Relaxed structures from a DFT study of the reaction Cl(g) + H* → HCl(g) (abstraction by a radical) at a surface Si atom that is rebonded to a step on H-covered Si(001)-2×1 with rebonded SB steps

They can include metastable forms and reference structures, such as a clean host or a free molecule. Learned potentials proposed many of the starting structures, and made any amorphous part.

A slab (ClH92Si204, net moment 1 μB), relaxed in r2SCAN+rVV10 with the first 128 atoms held:
297
Lattice="15.3748 0 0 0 30.7495 0 0 0 22.5" pbc="T T F"
H 1.922 0.789 6
H 5.766 0.789 6
H 9.609 0.789 6
H 13.453 0.789 6
H 1.922 3.055 6
H 5.766 3.055 6
H 9.609 3.055 6
H 13.453 3.055 6
H 1.922 4.633 6
H 5.766 4.633 6
H 9.609 4.633 6
H 13.453 4.633 6
H 1.922 6.899 6
H 5.766 6.899 6
H 9.609 6.899 6
H 13.453 6.899 6
H 1.922 8.476 6
H 5.766 8.476 6
H 9.609 8.476 6
H 13.453 8.476 6
H 1.922 10.742 6
H 5.766 10.742 6
H 9.609 10.742 6
H 13.453 10.742 6
H 1.922 12.32 6
H 5.766 12.32 6
H 9.609 12.32 6
H 13.453 12.32 6
H 1.922 14.586 6
H 5.766 14.586 6
H 9.609 14.586 6
H 13.453 14.586 6
H 1.922 16.164 6
H 5.766 16.164 6
H 9.609 16.164 6
H 13.453 16.164 6
H 1.922 18.43 6
H 5.766 18.43 6
H 9.609 18.43 6
H 13.453 18.43 6
H 1.922 20.007 6
H 5.766 20.007 6
H 9.609 20.007 6
H 13.453 20.007 6
H 1.922 22.273 6
H 5.766 22.273 6
H 9.609 22.273 6
H 13.453 22.273 6
H 1.922 23.851 6
H 5.766 23.851 6
H 9.609 23.851 6
H 13.453 23.851 6
H 1.922 26.117 6
H 5.766 26.117 6
H 9.609 26.117 6
H 13.453 26.117 6
H 1.922 27.695 6
H 5.766 27.695 6
H 9.609 27.695 6
H 13.453 27.695 6
H 1.922 29.961 6
H 5.766 29.961 6
H 9.609 29.961 6
H 13.453 29.961 6
Si 1.922 1.922 6.968
Si 5.766 1.922 6.968
Si 9.609 1.922 6.968
Si 13.453 1.922 6.968
Si 1.922 5.766 6.968
Si 5.766 5.766 6.968
Si 9.609 5.766 6.968
Si 13.453 5.766 6.968
Si 1.922 9.609 6.968
Si 5.766 9.609 6.968
Si 9.609 9.609 6.968
Si 13.453 9.609 6.968
Si 1.922 13.453 6.968
Si 5.766 13.453 6.968
Si 9.609 13.453 6.968
Si 13.453 13.453 6.968
Si 1.922 17.297 6.968
Si 5.766 17.297 6.968
Si 9.609 17.297 6.968
Si 13.453 17.297 6.968
Si 1.922 21.14 6.968
Si 5.766 21.14 6.968
Si 9.609 21.14 6.968
Si 13.453 21.14 6.968
Si 1.922 24.984 6.968
Si 5.766 24.984 6.968
Si 9.609 24.984 6.968
Si 13.453 24.984 6.968
Si 1.922 28.828 6.968
Si 5.766 28.828 6.968
Si 9.609 28.828 6.968
Si 13.453 28.828 6.968
Si 0 1.922 8.327
Si 3.844 1.922 8.327
Si 7.687 1.922 8.327
Si 11.531 1.922 8.327
Si 0 5.766 8.327
Si 3.844 5.766 8.327
Si 7.687 5.766 8.327
Si 11.531 5.766 8.327
Si 0 9.609 8.327
Si 3.844 9.609 8.327
Si 7.687 9.609 8.327
Si 11.531 9.609 8.327
Si 0 13.453 8.327
Si 3.844 13.453 8.327
Si 7.687 13.453 8.327
Si 11.531 13.453 8.327
Si 0 17.297 8.327
Si 3.844 17.297 8.327
Si 7.687 17.297 8.327
Si 11.531 17.297 8.327
Si 0 21.14 8.327
Si 3.844 21.14 8.327
Si 7.687 21.14 8.327
Si 11.531 21.14 8.327
Si 0 24.984 8.327
Si 3.844 24.984 8.327
Si 7.687 24.984 8.327
Si 11.531 24.984 8.327
Si 0 28.828 8.327
Si 3.844 28.828 8.327
Si 7.687 28.828 8.327
Si 11.531 28.828 8.327
Si -0.001 3.844 9.63
Si 3.844 3.844 9.63
Si 7.688 3.843 9.629
Si 11.531 3.843 9.629
Si 3.86 11.528 9.612
Si 7.663 11.512 9.63
Si 11.555 11.512 9.63
Si 15.358 11.528 9.612
Si 3.863 26.911 9.615
Si 7.668 26.911 9.615
Si 11.551 26.911 9.615
Si 15.355 26.911 9.616
Si 3.865 15.383 9.665
Si 7.661 15.379 9.67
Si 11.558 15.379 9.669
Si 15.353 15.383 9.665
Si 3.876 19.219 9.71
Si 7.654 19.219 9.711
Si 11.565 19.219 9.711
Si 15.342 19.219 9.71
Si 3.868 23.057 9.668
Si 7.662 23.057 9.669
Si 11.556 23.057 9.669
Si 15.35 23.057 9.668
Si 3.848 7.719 9.798
Si 7.688 7.723 9.796
Si 11.531 7.723 9.796
Si 15.37 7.719 9.798
Si -0.001 30.719 9.794
Si 3.845 30.719 9.794
Si 7.685 30.718 9.793
Si 11.533 30.718 9.793
Si 1.922 3.846 10.943
Si 5.766 3.847 10.944
Si 9.609 3.844 10.939
Si 13.452 3.847 10.944
Si 1.922 11.5 10.869
Si 9.609 11.509 10.877
Si 9.609 15.37 10.949
Si 1.922 26.941 10.869
Si 9.609 26.939 10.868
Si 5.755 11.59 10.96
Si 13.463 11.59 10.96
Si 1.922 15.385 10.952
Si 1.922 19.222 11.005
Si 9.609 19.215 11.003
Si 1.922 23.058 10.952
Si 9.609 23.055 10.951
Si 5.765 26.859 10.957
Si 13.453 26.859 10.958
Si 5.759 15.441 11.066
Si 13.459 15.441 11.066
Si 5.765 23.012 11.072
Si 13.453 23.012 11.072
Si 1.922 7.758 11.235
Si 9.609 7.776 11.232
Si 5.765 19.224 11.174
Si 13.454 19.224 11.174
Si 1.922 30.682 11.234
Si 5.764 30.661 11.243
Si 9.609 30.678 11.231
Si 13.454 30.661 11.243
Si 5.77 7.781 11.251
Si 13.448 7.781 11.251
Si 1.922 13.398 12.159
Si 9.609 13.387 12.183
Si 1.922 25.045 12.161
Si 9.609 25.042 12.161
Si 5.756 13.489 12.328
Si 13.462 13.489 12.328
Si 1.922 17.273 12.303
Si 9.609 17.265 12.302
Si 1.922 21.171 12.303
Si 9.609 21.167 12.303
Si 5.765 24.969 12.338
Si 13.453 24.969 12.338
Si 1.922 2.012 12.428
Si 5.765 2.004 12.422
Si 9.609 2.008 12.42
Si 13.453 2.004 12.422
Si 1.922 5.678 12.43
Si 5.772 5.685 12.432
Si 9.609 5.679 12.423
Si 13.447 5.685 12.432
Si 1.922 9.852 12.525
Si 1.922 28.59 12.525
Si 9.609 28.588 12.523
Si 5.764 9.894 12.559
Si 13.455 9.894 12.559
Si 5.764 17.28 12.555
Si 13.454 17.28 12.555
Si 5.765 21.169 12.555
Si 13.453 21.169 12.555
Si 5.765 28.56 12.558
Si 13.453 28.56 12.558
Si 9.609 9.553 13.01
Si 3.847 2.64 13.64
Si 7.687 2.635 13.633
Si 11.532 2.635 13.633
Si 15.372 2.64 13.64
Si 7.694 5.043 13.642
Si 11.524 5.043 13.642
Si 3.847 5.051 13.641
Si 15.371 5.051 13.641
Si 0.064 13.14 13.566
Si 3.78 13.14 13.566
Si 7.733 13.169 13.565
Si 11.486 13.169 13.565
Si 0.062 25.305 13.567
Si 3.781 25.305 13.567
Si 7.75 25.306 13.566
Si 11.469 25.306 13.566
Si 0.025 10.642 13.734
Si 3.819 10.642 13.734
Si 0.024 27.804 13.736
Si 3.82 27.804 13.736
Si 7.711 27.804 13.735
Si 11.507 27.804 13.735
Si 7.655 10.71 13.788
Si 11.563 10.71 13.788
Si 0.116 17.185 13.803
Si 3.727 17.185 13.803
Si 7.802 17.193 13.802
Si 11.416 17.193 13.802
Si 0.116 21.26 13.804
Si 3.728 21.26 13.804
Si 7.803 21.262 13.802
Si 11.416 21.262 13.802
Cl 9.609 8.109 14.644
Si 0.712 15.073 14.9
Si 3.132 15.073 14.9
Si 8.398 15.089 14.903
Si 10.821 15.089 14.903
Si 0.712 23.373 14.901
Si 3.132 23.373 14.901
Si 8.399 23.374 14.9
Si 10.819 23.374 14.9
H 3.846 2.113 15.037
H 7.688 2.102 15.028
H 11.53 2.102 15.028
H 15.373 2.113 15.037
H 7.691 5.546 15.046
H 11.528 5.546 15.046
H 0.001 5.575 15.04
H 3.843 5.575 15.04
Si 0.715 19.223 14.98
Si 3.129 19.223 14.98
Si 8.402 19.228 14.979
Si 10.816 19.228 14.979
H 0.038 10.154 15.144
H 3.806 10.154 15.144
H 0.039 28.294 15.145
H 3.804 28.294 15.145
H 7.728 28.294 15.145
H 11.491 28.294 15.145
H 7.526 10.306 15.218
H 11.692 10.306 15.218
H 0.226 15.072 16.312
H 3.618 15.072 16.313
H 7.914 15.083 16.317
H 11.304 15.083 16.317
H 0.227 23.37 16.314
H 3.617 23.37 16.314
H 7.914 23.369 16.313
H 11.305 23.369 16.313
H 0.221 19.221 16.39
H 3.623 19.221 16.39
H 7.908 19.222 16.388
H 11.311 19.222 16.388

A slab (ClH92Si204, net moment 1 μB), relaxed in r2SCAN+rVV10 with the first 128 atoms held:
297
Lattice="15.3748 0 0 0 30.7495 0 0 0 22.5" pbc="T T F"
H 1.922 0.789 6
H 5.766 0.789 6
H 9.609 0.789 6
H 13.453 0.789 6
H 1.922 3.055 6
H 5.766 3.055 6
H 9.609 3.055 6
H 13.453 3.055 6
H 1.922 4.633 6
H 5.766 4.633 6
H 9.609 4.633 6
H 13.453 4.633 6
H 1.922 6.899 6
H 5.766 6.899 6
H 9.609 6.899 6
H 13.453 6.899 6
H 1.922 8.476 6
H 5.766 8.476 6
H 9.609 8.476 6
H 13.453 8.476 6
H 1.922 10.742 6
H 5.766 10.742 6
H 9.609 10.742 6
H 13.453 10.742 6
H 1.922 12.32 6
H 5.766 12.32 6
H 9.609 12.32 6
H 13.453 12.32 6
H 1.922 14.586 6
H 5.766 14.586 6
H 9.609 14.586 6
H 13.453 14.586 6
H 1.922 16.164 6
H 5.766 16.164 6
H 9.609 16.164 6
H 13.453 16.164 6
H 1.922 18.43 6
H 5.766 18.43 6
H 9.609 18.43 6
H 13.453 18.43 6
H 1.922 20.007 6
H 5.766 20.007 6
H 9.609 20.007 6
H 13.453 20.007 6
H 1.922 22.273 6
H 5.766 22.273 6
H 9.609 22.273 6
H 13.453 22.273 6
H 1.922 23.851 6
H 5.766 23.851 6
H 9.609 23.851 6
H 13.453 23.851 6
H 1.922 26.117 6
H 5.766 26.117 6
H 9.609 26.117 6
H 13.453 26.117 6
H 1.922 27.695 6
H 5.766 27.695 6
H 9.609 27.695 6
H 13.453 27.695 6
H 1.922 29.961 6
H 5.766 29.961 6
H 9.609 29.961 6
H 13.453 29.961 6
Si 1.922 1.922 6.968
Si 5.766 1.922 6.968
Si 9.609 1.922 6.968
Si 13.453 1.922 6.968
Si 1.922 5.766 6.968
Si 5.766 5.766 6.968
Si 9.609 5.766 6.968
Si 13.453 5.766 6.968
Si 1.922 9.609 6.968
Si 5.766 9.609 6.968
Si 9.609 9.609 6.968
Si 13.453 9.609 6.968
Si 1.922 13.453 6.968
Si 5.766 13.453 6.968
Si 9.609 13.453 6.968
Si 13.453 13.453 6.968
Si 1.922 17.297 6.968
Si 5.766 17.297 6.968
Si 9.609 17.297 6.968
Si 13.453 17.297 6.968
Si 1.922 21.14 6.968
Si 5.766 21.14 6.968
Si 9.609 21.14 6.968
Si 13.453 21.14 6.968
Si 1.922 24.984 6.968
Si 5.766 24.984 6.968
Si 9.609 24.984 6.968
Si 13.453 24.984 6.968
Si 1.922 28.828 6.968
Si 5.766 28.828 6.968
Si 9.609 28.828 6.968
Si 13.453 28.828 6.968
Si 0 1.922 8.327
Si 3.844 1.922 8.327
Si 7.687 1.922 8.327
Si 11.531 1.922 8.327
Si 0 5.766 8.327
Si 3.844 5.766 8.327
Si 7.687 5.766 8.327
Si 11.531 5.766 8.327
Si 0 9.609 8.327
Si 3.844 9.609 8.327
Si 7.687 9.609 8.327
Si 11.531 9.609 8.327
Si 0 13.453 8.327
Si 3.844 13.453 8.327
Si 7.687 13.453 8.327
Si 11.531 13.453 8.327
Si 0 17.297 8.327
Si 3.844 17.297 8.327
Si 7.687 17.297 8.327
Si 11.531 17.297 8.327
Si 0 21.14 8.327
Si 3.844 21.14 8.327
Si 7.687 21.14 8.327
Si 11.531 21.14 8.327
Si 0 24.984 8.327
Si 3.844 24.984 8.327
Si 7.687 24.984 8.327
Si 11.531 24.984 8.327
Si 0 28.828 8.327
Si 3.844 28.828 8.327
Si 7.687 28.828 8.327
Si 11.531 28.828 8.327
Si 0.002 3.842 9.629
Si 3.845 3.843 9.629
Si 7.687 3.843 9.629
Si 11.532 3.842 9.629
Si 0.004 11.524 9.605
Si 3.885 11.527 9.618
Si 7.697 11.535 9.63
Si 11.551 11.528 9.625
Si 3.859 26.911 9.614
Si 7.663 26.912 9.613
Si 11.549 26.912 9.614
Si 15.353 26.911 9.615
Si 3.872 15.379 9.674
Si 7.689 15.374 9.695
Si 11.55 15.376 9.684
Si 15.335 15.378 9.687
Si 3.859 19.224 9.705
Si 7.639 19.227 9.702
Si 11.553 19.221 9.713
Si 15.328 19.22 9.714
Si 3.86 23.059 9.666
Si 7.653 23.061 9.663
Si 11.552 23.059 9.666
Si 15.345 23.059 9.668
Si 0.023 7.702 9.77
Si 3.853 7.715 9.792
Si 7.674 7.705 9.775
Si 11.536 7.708 9.782
Si 3.844 30.72 9.792
Si 7.684 30.721 9.792
Si 11.533 30.72 9.792
Si 15.373 30.72 9.793
Si 1.924 3.84 10.944
Si 5.766 3.844 10.944
Si 9.609 3.834 10.941
Si 13.455 3.825 10.941
Si 1.941 11.492 10.867
Si 9.629 11.527 10.925
Si 13.478 11.536 10.934
Si 9.599 23.079 10.939
Si 1.918 26.941 10.868
Si 9.605 26.954 10.862
Si 5.79 11.589 10.966
Si 1.918 15.377 10.957
Si 9.636 15.366 11.023
Si 1.907 19.219 11.008
Si 9.588 19.248 10.995
Si 1.915 23.058 10.953
Si 5.76 26.867 10.954
Si 13.451 26.861 10.955
Si 5.774 15.435 11.081
Si 13.429 15.404 11.113
Si 5.755 23.025 11.066
Si 13.448 23.017 11.071
Si 1.933 7.748 11.228
Si 9.59 7.717 11.194
Si 13.488 7.716 11.192
Si 5.77 7.775 11.243
Si 5.744 19.246 11.157
Si 13.437 19.22 11.185
Si 1.922 30.678 11.232
Si 5.763 30.663 11.241
Si 9.607 30.685 11.228
Si 13.454 30.659 11.241
Si 1.943 13.385 12.162
Si 1.915 25.046 12.161
Si 9.601 25.062 12.154
Si 9.651 13.402 12.319
Si 13.497 13.406 12.349
Si 1.9 17.268 12.306
Si 9.569 17.316 12.302
Si 1.908 21.17 12.305
Si 9.591 21.205 12.296
Si 5.757 24.98 12.335
Si 13.444 24.975 12.339
Si 1.924 2.006 12.428
Si 5.766 2.004 12.425
Si 9.609 2.007 12.429
Si 13.455 1.995 12.429
Si 1.925 5.672 12.428
Si 5.767 5.683 12.426
Si 9.607 5.664 12.42
Si 13.461 5.661 12.416
Si 5.798 13.477 12.355
Si 1.947 9.836 12.517
Si 9.577 9.769 12.47
Si 13.528 9.77 12.47
Si 5.729 17.309 12.529
Si 5.75 21.188 12.548
Si 1.918 28.59 12.524
Si 9.603 28.605 12.514
Si 5.783 9.879 12.559
Si 13.43 17.275 12.587
Si 13.436 21.182 12.56
Si 5.759 28.568 12.555
Si 13.453 28.566 12.552
Si 11.577 12.726 13.531
Si 0.002 2.631 13.642
Si 3.847 2.636 13.642
Si 7.686 2.635 13.641
Si 11.533 2.637 13.64
Si 0.003 5.041 13.641
Si 3.848 5.047 13.642
Si 7.687 5.045 13.641
Si 11.534 5.049 13.632
Si 11.554 10.332 13.607
Si 0.097 13.093 13.578
Si 3.803 13.134 13.568
Si 0.055 25.308 13.566
Si 3.774 25.309 13.567
Si 7.74 25.334 13.558
Si 11.459 25.35 13.561
Si 0.04 10.586 13.72
Si 3.838 10.632 13.735
Si 7.753 13.144 13.654
Si 0.019 27.807 13.735
Si 3.816 27.807 13.735
Si 7.707 27.823 13.728
Si 11.502 27.832 13.725
Si 7.729 10.611 13.75
Si 0.102 17.175 13.819
Si 3.71 17.19 13.797
Si 7.745 17.273 13.787
Si 11.358 17.414 13.806
Si 0.102 21.261 13.806
Si 3.715 21.264 13.801
Si 7.782 21.318 13.794
Si 11.394 21.376 13.795
Si 0.713 15.051 14.904
Si 3.135 15.068 14.896
Si 0.703 23.375 14.902
Si 3.123 23.376 14.9
Si 8.382 23.422 14.9
Si 10.8 23.454 14.9
H 0.004 2.104 15.04
H 3.847 2.11 15.039
H 7.686 2.108 15.039
H 11.531 2.117 15.039
H 3.845 5.574 15.039
H 7.694 5.575 15.037
H 11.536 5.581 15.027
H 15.37 5.572 15.036
H 11.551 9.904 15.036
Si 8.211 15.219 14.957
Si 0.705 19.222 14.985
Si 3.119 19.225 14.979
Si 8.366 19.3 14.977
Si 10.772 19.398 14.978
H 0.033 10.079 15.123
H 3.816 10.138 15.144
H 7.749 10.083 15.146
H 0.034 28.3 15.144
H 3.8 28.3 15.144
H 7.725 28.314 15.137
H 11.486 28.324 15.134
Si 10.444 15.866 15.284
Cl 11.687 13.236 15.585
H 0.234 15.043 16.319
H 3.619 15.075 16.309
H 7.564 15.223 16.304
H 0.219 23.376 16.315
H 3.609 23.372 16.313
H 7.885 23.414 16.308
H 11.298 23.427 16.308
H 0.214 19.225 16.396
H 3.616 19.221 16.387
H 7.853 19.285 16.379
H 11.294 19.33 16.376
H 10.913 15.924 16.695

A slab (H91Si204, net moment 1 μB), relaxed in r2SCAN+rVV10 with the first 128 atoms held:
295
Lattice="15.3748 0 0 0 30.7495 0 0 0 22.5" pbc="T T F"
H 1.922 0.789 6
H 5.766 0.789 6
H 9.609 0.789 6
H 13.453 0.789 6
H 1.922 3.055 6
H 5.766 3.055 6
H 9.609 3.055 6
H 13.453 3.055 6
H 1.922 4.633 6
H 5.766 4.633 6
H 9.609 4.633 6
H 13.453 4.633 6
H 1.922 6.899 6
H 5.766 6.899 6
H 9.609 6.899 6
H 13.453 6.899 6
H 1.922 8.476 6
H 5.766 8.476 6
H 9.609 8.476 6
H 13.453 8.476 6
H 1.922 10.742 6
H 5.766 10.742 6
H 9.609 10.742 6
H 13.453 10.742 6
H 1.922 12.32 6
H 5.766 12.32 6
H 9.609 12.32 6
H 13.453 12.32 6
H 1.922 14.586 6
H 5.766 14.586 6
H 9.609 14.586 6
H 13.453 14.586 6
H 1.922 16.164 6
H 5.766 16.164 6
H 9.609 16.164 6
H 13.453 16.164 6
H 1.922 18.43 6
H 5.766 18.43 6
H 9.609 18.43 6
H 13.453 18.43 6
H 1.922 20.007 6
H 5.766 20.007 6
H 9.609 20.007 6
H 13.453 20.007 6
H 1.922 22.273 6
H 5.766 22.273 6
H 9.609 22.273 6
H 13.453 22.273 6
H 1.922 23.851 6
H 5.766 23.851 6
H 9.609 23.851 6
H 13.453 23.851 6
H 1.922 26.117 6
H 5.766 26.117 6
H 9.609 26.117 6
H 13.453 26.117 6
H 1.922 27.695 6
H 5.766 27.695 6
H 9.609 27.695 6
H 13.453 27.695 6
H 1.922 29.961 6
H 5.766 29.961 6
H 9.609 29.961 6
H 13.453 29.961 6
Si 1.922 1.922 6.968
Si 5.766 1.922 6.968
Si 9.609 1.922 6.968
Si 13.453 1.922 6.968
Si 1.922 5.766 6.968
Si 5.766 5.766 6.968
Si 9.609 5.766 6.968
Si 13.453 5.766 6.968
Si 1.922 9.609 6.968
Si 5.766 9.609 6.968
Si 9.609 9.609 6.968
Si 13.453 9.609 6.968
Si 1.922 13.453 6.968
Si 5.766 13.453 6.968
Si 9.609 13.453 6.968
Si 13.453 13.453 6.968
Si 1.922 17.297 6.968
Si 5.766 17.297 6.968
Si 9.609 17.297 6.968
Si 13.453 17.297 6.968
Si 1.922 21.14 6.968
Si 5.766 21.14 6.968
Si 9.609 21.14 6.968
Si 13.453 21.14 6.968
Si 1.922 24.984 6.968
Si 5.766 24.984 6.968
Si 9.609 24.984 6.968
Si 13.453 24.984 6.968
Si 1.922 28.828 6.968
Si 5.766 28.828 6.968
Si 9.609 28.828 6.968
Si 13.453 28.828 6.968
Si 0 1.922 8.327
Si 3.844 1.922 8.327
Si 7.687 1.922 8.327
Si 11.531 1.922 8.327
Si 0 5.766 8.327
Si 3.844 5.766 8.327
Si 7.687 5.766 8.327
Si 11.531 5.766 8.327
Si 0 9.609 8.327
Si 3.844 9.609 8.327
Si 7.687 9.609 8.327
Si 11.531 9.609 8.327
Si 0 13.453 8.327
Si 3.844 13.453 8.327
Si 7.687 13.453 8.327
Si 11.531 13.453 8.327
Si 0 17.297 8.327
Si 3.844 17.297 8.327
Si 7.687 17.297 8.327
Si 11.531 17.297 8.327
Si 0 21.14 8.327
Si 3.844 21.14 8.327
Si 7.687 21.14 8.327
Si 11.531 21.14 8.327
Si 0 24.984 8.327
Si 3.844 24.984 8.327
Si 7.687 24.984 8.327
Si 11.531 24.984 8.327
Si 0 28.828 8.327
Si 3.844 28.828 8.327
Si 7.687 28.828 8.327
Si 11.531 28.828 8.327
Si 0 3.844 9.63
Si 3.843 3.844 9.63
Si 7.688 3.844 9.63
Si 11.531 3.844 9.63
Si 3.863 11.526 9.616
Si 7.668 11.525 9.618
Si 11.551 11.526 9.616
Si 15.355 11.527 9.615
Si 3.863 26.911 9.616
Si 7.668 26.911 9.616
Si 11.551 26.911 9.616
Si 15.355 26.911 9.616
Si 3.868 15.381 9.668
Si 7.662 15.38 9.669
Si 11.557 15.381 9.668
Si 15.35 15.38 9.669
Si 3.877 19.219 9.711
Si 7.655 19.218 9.711
Si 11.564 19.219 9.71
Si 15.342 19.218 9.711
Si 3.869 23.057 9.669
Si 7.663 23.057 9.669
Si 11.556 23.057 9.669
Si 15.35 23.057 9.669
Si 3.845 7.718 9.794
Si 7.685 7.718 9.794
Si 11.533 7.718 9.794
Si 15.373 7.718 9.794
Si 3.846 30.719 9.794
Si 7.685 30.719 9.795
Si 11.533 30.719 9.794
Si 15.373 30.719 9.794
Si 1.922 3.843 10.944
Si 5.766 3.843 10.944
Si 9.609 3.843 10.944
Si 13.453 3.844 10.944
Si 1.921 11.497 10.868
Si 9.608 11.495 10.872
Si 1.922 26.94 10.869
Si 9.609 26.94 10.869
Si 5.767 11.578 10.962
Si 13.453 11.58 10.957
Si 1.922 15.381 10.953
Si 9.61 15.383 10.952
Si 1.922 19.218 11.006
Si 9.61 19.219 11.006
Si 1.922 23.056 10.953
Si 9.609 23.056 10.953
Si 5.766 26.857 10.958
Si 13.453 26.857 10.958
Si 5.764 15.429 11.072
Si 13.453 15.428 11.073
Si 5.766 23.009 11.073
Si 13.453 23.009 11.073
Si 1.921 7.758 11.234
Si 5.765 7.775 11.243
Si 9.609 7.755 11.233
Si 13.453 7.778 11.245
Si 5.766 19.219 11.174
Si 13.453 19.219 11.174
Si 1.922 30.679 11.234
Si 5.765 30.659 11.245
Si 9.609 30.679 11.234
Si 13.453 30.659 11.245
Si 1.921 13.393 12.161
Si 9.616 13.396 12.16
Si 1.922 25.043 12.161
Si 9.609 25.043 12.161
Si 5.759 13.472 12.338
Si 13.453 13.47 12.338
Si 1.922 17.269 12.304
Si 9.61 17.27 12.304
Si 1.922 21.168 12.304
Si 9.61 21.168 12.304
Si 5.766 24.967 12.338
Si 13.453 24.967 12.338
Si 1.922 2.009 12.428
Si 5.766 2.003 12.426
Si 9.609 2.009 12.428
Si 13.453 2.003 12.426
Si 1.922 5.678 12.428
Si 5.766 5.682 12.426
Si 9.609 5.676 12.428
Si 13.453 5.684 12.426
Si 1.92 9.849 12.524
Si 9.61 9.84 12.529
Si 1.922 28.588 12.525
Si 9.609 28.588 12.525
Si 5.763 9.87 12.562
Si 13.453 9.88 12.558
Si 5.765 17.273 12.556
Si 13.453 17.273 12.555
Si 5.766 21.165 12.556
Si 13.453 21.165 12.555
Si 5.766 28.557 12.559
Si 13.453 28.557 12.559
Si 3.845 2.638 13.641
Si 7.686 2.638 13.641
Si 11.533 2.638 13.641
Si 15.373 2.638 13.641
Si 3.845 5.049 13.641
Si 7.686 5.049 13.642
Si 11.533 5.049 13.641
Si 15.373 5.049 13.641
Si 0.062 13.134 13.566
Si 3.778 13.132 13.569
Si 11.471 13.133 13.569
Si 7.75 13.15 13.559
Si 0.063 25.303 13.567
Si 3.782 25.303 13.567
Si 7.75 25.303 13.567
Si 11.469 25.303 13.567
Si 0.023 10.635 13.735
Si 3.817 10.632 13.736
Si 11.509 10.633 13.737
Si 7.71 10.654 13.701
Si 0.024 27.802 13.736
Si 3.82 27.802 13.736
Si 7.711 27.802 13.736
Si 11.507 27.802 13.736
Si 0.116 17.181 13.803
Si 3.728 17.18 13.804
Si 7.804 17.183 13.803
Si 11.416 17.181 13.803
Si 0.116 21.256 13.803
Si 3.728 21.256 13.803
Si 7.803 21.257 13.803
Si 11.416 21.257 13.803
Si 0.711 15.067 14.9
Si 3.131 15.067 14.901
Si 8.4 15.073 14.901
Si 10.821 15.069 14.901
Si 0.712 23.37 14.9
Si 3.132 23.37 14.9
Si 8.399 23.37 14.9
Si 10.82 23.37 14.9
H -0.001 2.112 15.039
H 3.844 2.112 15.039
H 7.686 2.111 15.039
H 11.532 2.111 15.039
H -0.001 5.575 15.039
H 3.844 5.575 15.039
H 7.687 5.575 15.039
H 11.532 5.575 15.039
Si 0.715 19.219 14.98
Si 3.129 19.218 14.98
Si 8.403 19.22 14.98
Si 10.817 19.219 14.98
H 0.039 10.144 15.145
H 3.799 10.143 15.146
H 11.497 10.143 15.147
H 0.039 28.293 15.146
H 3.804 28.293 15.146
H 7.727 28.293 15.146
H 11.492 28.293 15.146
H 0.226 15.068 16.313
H 3.615 15.068 16.314
H 7.913 15.07 16.314
H 11.305 15.07 16.314
H 0.227 23.369 16.313
H 3.617 23.369 16.314
H 7.915 23.369 16.313
H 11.304 23.37 16.313
H 0.221 19.219 16.39
H 3.622 19.218 16.39
H 7.909 19.219 16.39
H 11.31 19.22 16.39
